Relaxed point defects in AgAlTe2 (I-42d)

Each is one defect in a periodic cell, named by the atoms that it adds and removes. Nearby atoms may have rearranged, and its site needn't be the most stable one. Unless it was free, the lattice is the bulk crystal's, which may come from another functional.

One Te vacancy (Ag12Al12Te23, charge +2), relaxed in r2SCAN+rVV10:
47
Lattice="-9.5162 3.1721 -6.0096 -3.1721 9.5162 6.0096 3.1721 9.5162 -6.0096" pbc="T T T"
Ag -6.389 9.019 -8.788
Ag -6.795 16.189 -8.632
Al -2.771 12.059 -8.503
Te -4.926 11.118 -7.561
Te -7.918 14.029 -7.516
Te -8.253 7.71 -7.276
Al -5.863 7.102 -6.693
Ag -3.135 9.594 -6.071
Ag -9.429 15.885 -6.103
Al -6.356 19.008 -6.032
Al -6.301 12.71 -5.947
Te -4.83 7.954 -4.493
Te -1.357 11.052 -4.521
Te -7.802 11.171 -4.469
Te -4.737 14.224 -4.531
Te -7.73 17.383 -4.5
Te 1.523 7.697 -4.334
Al -6.194 15.801 -3.06
Ag -3.194 6.219 -3.034
Al 0.017 9.404 -3.018
Al -6.357 9.547 -3.043
Ag -3.08 12.585 -2.994
Ag -9.589 12.739 -3.034
Te -1.723 8.073 -1.585
Te -7.942 14.48 -1.608
Te -1.592 1.744 -1.486
Te -4.782 4.583 -1.451
Te -7.904 8.048 -1.526
Te -11.087 11.024 -1.476
Te -4.807 11.012 -1.523
Te -1.559 14.4 -1.538
Te -4.712 17.309 -1.492
Ag -0.444 18.681 -0.236
Ag -6.327 12.806 -0.083
Ag -6.303 6.418 0.033
Ag -0.094 6.63 0.044
Al -3.218 9.563 -0.028
Al -3.133 15.816 0.004
Al -3.116 3.209 0.065
Te -1.681 11.137 1.404
Te -8.052 11.169 1.379
Te -1.722 4.897 1.475
Te -4.656 8.023 1.53
Te -4.629 14.248 1.478
Al -3.185 12.614 2.913
Al -3.202 6.427 3.011
Ag -6.417 9.615 3.007

One Te vacancy (Ag12Al12Te23), relaxed in r2SCAN+rVV10:
47
Lattice="-9.5162 3.1721 -6.0096 -3.1721 9.5162 6.0096 3.1721 9.5162 -6.0096" pbc="T T T"
Ag -6.453 9.533 -9.027
Te -7.729 14.226 -7.769
Te -8 7.781 -7.475
Te -4.806 11.237 -7.535
Ag -9.421 15.787 -6.141
Ag -3.268 15.881 -6.068
Ag -3.22 9.457 -6.038
Al -6.41 12.708 -6.048
Al -6.378 18.972 -6.033
Al -6.646 6.187 -5.856
Ag -8.121 3.876 -5.475
Te -5.036 7.866 -4.563
Te 1.514 8.009 -4.63
Te -7.88 11.116 -4.548
Te -1.505 11.095 -4.549
Te -4.968 14.279 -4.485
Te -7.862 17.418 -4.495
Ag -8.484 5.526 -3.365
Al -6.623 3.287 -3.177
Al 0.041 9.522 -3.084
Ag -3.24 6.387 -3.004
Al -6.41 9.513 -3.047
Ag -9.601 12.667 -2.978
Ag -3.199 12.696 -3.015
Al -0.059 15.932 -2.978
Al -6.439 15.843 -2.943
Te -8.07 7.965 -1.699
Te -4.875 4.608 -1.601
Te -1.58 8.095 -1.542
Te -4.824 10.97 -1.527
Te -1.609 14.407 -1.493
Te -4.763 17.295 -1.516
Te -8.072 14.393 -1.406
Te -1.42 1.673 -1.273
Te -11.186 11.073 -1.317
Al -3.204 3.209 -0.018
Ag -0.144 6.29 0.043
Al -3.2 9.53 -0.031
Ag -6.418 12.65 0.026
Al -3.184 15.852 0.047
Te -1.719 11.129 1.448
Te -4.704 7.973 1.482
Te -8.164 11.101 1.548
Te -4.68 14.256 1.524
Te -1.754 4.698 1.633
Al -3.222 12.656 3.02
Ag -6.274 9.64 3.128

One Te vacancy (Ag12Al12Te23, charge -2), relaxed in r2SCAN+rVV10:
47
Lattice="-9.5162 3.1721 -6.0096 -3.1721 9.5162 6.0096 3.1721 9.5162 -6.0096" pbc="T T T"
Ag -6.37 9.708 -9.194
Al -3.637 12.858 -8.896
Ag -5.348 14.84 -8.678
Te -7.977 7.959 -7.738
Te -7.882 14.101 -7.566
Te -4.776 11.02 -7.332
Al -6.735 6.147 -6.211
Al -6.414 12.557 -5.995
Ag -3.149 9.26 -5.877
Ag -7.852 4.268 -5.084
Te 1.489 8.115 -4.739
Te -5.109 7.731 -4.616
Te -4.881 14.217 -4.594
Te -7.794 17.466 -4.562
Te -7.921 11.05 -4.47
Te -1.477 11.064 -4.518
Al -6.389 9.405 -3.089
Al 0.007 9.457 -3.056
Al -6.311 15.85 -3.104
Ag -3.272 6.342 -3.047
Ag -3.201 12.644 -3.003
Ag -9.64 12.696 -2.957
Te -8.058 8.003 -1.618
Te -7.947 14.485 -1.641
Te -4.705 17.332 -1.616
Te -4.781 4.528 -1.524
Te -1.63 8.032 -1.531
Te -4.866 10.931 -1.542
Te -1.599 14.411 -1.539
Te -1.439 1.705 -1.364
Te -11.261 11.1 -1.349
Ag -6.347 6.348 -0.123
Al -9.555 9.574 -0.066
Ag -6.514 12.673 -0.062
Al -3.136 3.181 0.015
Ag -0.099 6.215 0.019
Al -3.228 9.514 -0.04
Ag 0.021 12.664 -0.048
Al -3.166 15.894 -0.026
Te -4.717 14.289 1.389
Te -4.696 7.97 1.507
Te -1.792 11.138 1.454
Te -8.292 11.247 1.547
Te -1.686 4.646 1.674
Al -3.15 6.398 3
Ag -6.357 9.792 3.001
Al -3.281 12.751 2.977

One Te vacancy (Ag12Al12Te23, charge -4), loosely relaxed in r2SCAN+rVV10:
47
Lattice="-9.5162 3.1721 -6.0096 -3.1721 9.5162 6.0096 3.1721 9.5162 -6.0096" pbc="T T T"
Al -3.954 12.736 -9.368
Ag -6.379 9.66 -9.195
Te -7.971 7.947 -7.671
Te -7.788 14.132 -7.68
Te -4.811 11.075 -7.38
Ag -9.434 15.763 -6.117
Al -6.433 12.595 -6.03
Al -6.869 6.195 -5.874
Ag -3.042 9.474 -5.892
Ag -8.316 4.022 -5.501
Te 1.399 8.057 -4.688
Te -4.953 7.918 -4.617
Te -4.939 14.258 -4.575
Te -7.807 17.454 -4.582
Te -1.392 11.154 -4.478
Te -7.919 11.103 -4.431
Ag -7.598 5.716 -3.387
Al -6.386 9.42 -3.043
Al -0.006 9.493 -3
Ag -3.222 12.686 -3.017
Al -6.411 15.83 -3.034
Ag -3.441 6.282 -2.913
Ag -9.656 12.679 -2.861
Te -4.884 4.348 -1.576
Te -8.074 7.971 -1.639
Te -4.741 17.286 -1.572
Te -1.661 8.032 -1.513
Te -4.866 10.965 -1.496
Te -1.62 14.407 -1.489
Te -8.057 14.525 -1.484
Te -1.305 1.603 -1.266
Te -11.351 11.143 -1.267
Ag -6.288 6.281 -0.196
Al -9.514 9.62 -0.081
Al -3.055 3.265 -0.036
Al -3.234 9.515 -0.006
Ag -6.592 12.655 0
Al -3.244 15.825 0.047
Ag -0.105 6.251 0.056
Te -4.688 7.92 1.5
Te -1.756 11.129 1.464
Te -4.765 14.226 1.512
Te -8.23 11.14 1.649
Te -1.654 4.674 1.736
Al -3.112 6.378 3.034
Al -3.234 12.703 3.046
Ag -6.253 9.72 3.082

One Te vacancy (Ag12Al12Te23, charge -3, atomic moments summing to 0.4 μB), relaxed in r2SCAN+rVV10:
47
Lattice="-9.5162 3.1721 -6.0096 -3.1721 9.5162 6.0096 3.1721 9.5162 -6.0096" pbc="T T T"
Ag -6.377 9.696 -9.206
Al -3.768 12.781 -9.2
Te -7.992 7.989 -7.699
Te -7.816 14.134 -7.664
Te -4.812 11.082 -7.38
Ag -9.454 15.752 -6.087
Al -6.889 6.238 -5.962
Al -6.441 12.603 -6.026
Ag -3.105 9.411 -5.922
Ag -8.146 3.939 -5.548
Te 1.417 8.091 -4.701
Te -5.005 7.853 -4.624
Te -4.95 14.252 -4.558
Te -7.814 17.446 -4.559
Te -1.458 11.117 -4.481
Te -7.908 11.084 -4.444
Ag -7.774 5.686 -3.533
Al -6.375 9.419 -3.054
Al -0.015 9.488 -2.998
Ag -3.227 12.695 -2.999
Al -6.411 15.828 -3.016
Ag -3.379 6.309 -2.948
Ag -9.629 12.699 -2.899
Te -8.026 7.899 -1.677
Te -4.851 4.407 -1.554
Te -4.737 17.291 -1.57
Te -1.671 8.04 -1.51
Te -4.868 10.964 -1.502
Te -1.611 14.41 -1.477
Te -8.068 14.522 -1.474
Te -1.356 1.669 -1.263
Te -11.243 11.094 -1.277
Ag -6.294 6.292 -0.114
Al -9.472 9.527 -0.053
Al -3.118 3.223 0.018
Al -3.239 9.527 -0.002
Ag -6.567 12.663 -0.012
Al -3.222 15.851 0.041
Ag -0.122 6.261 0.054
Te -4.696 7.951 1.526
Te -1.781 11.135 1.488
Te -4.76 14.255 1.482
Te -8.203 11.127 1.635
Te -1.697 4.686 1.713
Al -3.157 6.397 3.047
Al -3.264 12.737 3.037
Ag -6.261 9.712 3.12

One Te vacancy (Ag12Al12Te23, charge -1, atomic moments summing to 0.5 μB), relaxed in r2SCAN+rVV10:
47
Lattice="-9.5162 3.1721 -6.0096 -3.1721 9.5162 6.0096 3.1721 9.5162 -6.0096" pbc="T T T"
Ag -6.412 9.621 -9.122
Al -3.548 12.845 -9.074
Ag -5.336 14.894 -8.933
Te -7.988 7.884 -7.615
Te -7.821 14.149 -7.649
Te -4.79 11.139 -7.444
Al -6.623 6.21 -6.082
Ag -9.468 15.81 -6.093
Ag -3.18 9.389 -5.979
Al -6.417 12.618 -6.018
Ag -7.971 4.147 -5.304
Te 1.49 8.055 -4.691
Te -5.055 7.807 -4.592
Te -7.913 11.08 -4.505
Te -1.487 11.084 -4.53
Te -4.922 14.239 -4.548
Te -7.824 17.44 -4.533
Al -6.406 9.459 -3.073
Al 0.017 9.481 -3.073
Ag -3.251 6.349 -3.028
Ag -9.642 12.667 -2.959
Ag -3.199 12.667 -3.007
Al -6.36 15.849 -3.038
Te -8.077 7.994 -1.666
Te -4.827 4.562 -1.565
Te -7.987 14.429 -1.551
Te -4.734 17.311 -1.565
Te -1.611 8.06 -1.537
Te -4.849 10.946 -1.538
Te -1.604 14.408 -1.515
Te -1.416 1.694 -1.294
Te -11.239 11.105 -1.301
Ag -6.419 6.343 -0.123
Al -3.169 3.205 0.005
Ag -0.14 6.248 0.036
Al -9.554 9.526 -0.039
Al -3.223 9.513 -0.035
Ag -6.466 12.655 -0.013
Al -3.182 15.864 0.011
Te -4.709 7.956 1.488
Te -1.76 11.125 1.452
Te -4.697 14.26 1.459
Te -8.22 11.168 1.564
Te -1.727 4.674 1.671
Al -3.188 6.418 3.03
Al -3.247 12.695 3.005
Ag -6.29 9.706 3.07

One Te vacancy (Ag12Al12Te23, charge +1, atomic moments summing to 0.5 μB), relaxed in r2SCAN+rVV10:
47
Lattice="-9.5162 3.1721 -6.0096 -3.1721 9.5162 6.0096 3.1721 9.5162 -6.0096" pbc="T T T"
Ag -6.353 9.078 -8.735
Ag -6.842 16.188 -8.587
Al -2.304 11.473 -8.113
Te -4.958 11.309 -7.79
Te -7.961 13.998 -7.507
Te -8.216 7.642 -7.249
Al -5.691 7.282 -6.846
Ag -3.216 9.664 -6.26
Ag -9.452 15.879 -6.109
Al -6.307 12.62 -5.991
Te -4.767 14.21 -4.611
Te -4.78 7.994 -4.521
Te -1.387 11.042 -4.545
Te -7.743 17.383 -4.52
Te -7.823 11.168 -4.436
Te 1.469 7.676 -4.339
Al -6.35 9.522 -3.061
Al -6.224 15.752 -3.102
Ag -3.245 6.206 -3.002
Al -0.033 9.397 -3.019
Ag -3.107 12.618 -3.044
Ag -9.578 12.778 -2.971
Te -4.772 10.988 -1.558
Te -7.907 14.491 -1.551
Te -4.718 17.275 -1.553
Te -1.589 1.741 -1.47
Te -4.829 4.474 -1.526
Te -7.877 7.994 -1.542
Te -1.726 8.034 -1.55
Te -11.098 10.985 -1.494
Te -1.585 14.397 -1.546
Ag -0.461 18.634 -0.25
Ag -6.295 12.708 -0.072
Al -3.152 3.254 0.044
Ag -6.213 6.367 0.002
Ag -0.043 6.564 0.027
Al -9.484 9.467 -0.043
Al -3.23 9.541 -0.013
Al -3.182 15.791 0
Te -8.267 11.339 1.281
Te -1.692 11.126 1.419
Te -1.749 4.905 1.496
Te -4.664 14.233 1.494
Te -4.742 8.088 1.573
Al -3.182 12.628 2.929
Al -3.253 6.451 2.993
Ag -6.597 9.836 2.97
